Relaxed structures: Ge/Si on Si0.71875Ge0.28125(110)

Each layer is strained to the substrate's lattice, and an alloy is one quasirandom cell.

Bulk Ge, strained in its (110) plane (Ge4), relaxed in r2SCAN+rVV10:
{"group": "Imma", "cell": {"a": 3.884, "b": 4.054, "c": 5.493}, "sites": [["Ge", "4e", 0, 0.25, 0.8781]]}

A superlattice of the two layers (Ge16Si16), relaxed in r2SCAN:
32
Lattice="3.8841 0 0 0 5.493 0 0 0 31.5002" pbc="T T T"
Ge 0 0.031 0.982
Ge 1.942 4.089 0.982
Ge 0 1.352 3.027
Ge 1.942 2.768 3.027
Ge 0 0.019 5.062
Ge 1.942 4.1 5.062
Ge 0 1.354 7.094
Ge 1.942 2.765 7.094
Ge 0 0.019 9.126
Ge 1.942 4.101 9.126
Ge 0 1.354 11.157
Ge 1.942 2.766 11.157
Ge 0 0.021 13.191
Ge 1.942 4.098 13.191
Ge 0 1.343 15.236
Ge 1.942 2.777 15.236
Si 1.942 4.14 17.201
Si 0 5.473 17.201
Si 0 1.383 19.09
Si 1.942 2.737 19.09
Si 1.942 4.126 20.994
Si 0 5.486 20.994
Si 0 1.379 22.903
Si 1.942 2.741 22.903
Si 1.942 4.126 24.812
Si 0 5.487 24.812
Si 0 1.38 26.721
Si 1.942 2.74 26.721
Si 1.942 4.129 28.626
Si 0 5.483 28.626
Si 0 1.393 30.515
Si 1.942 2.727 30.515
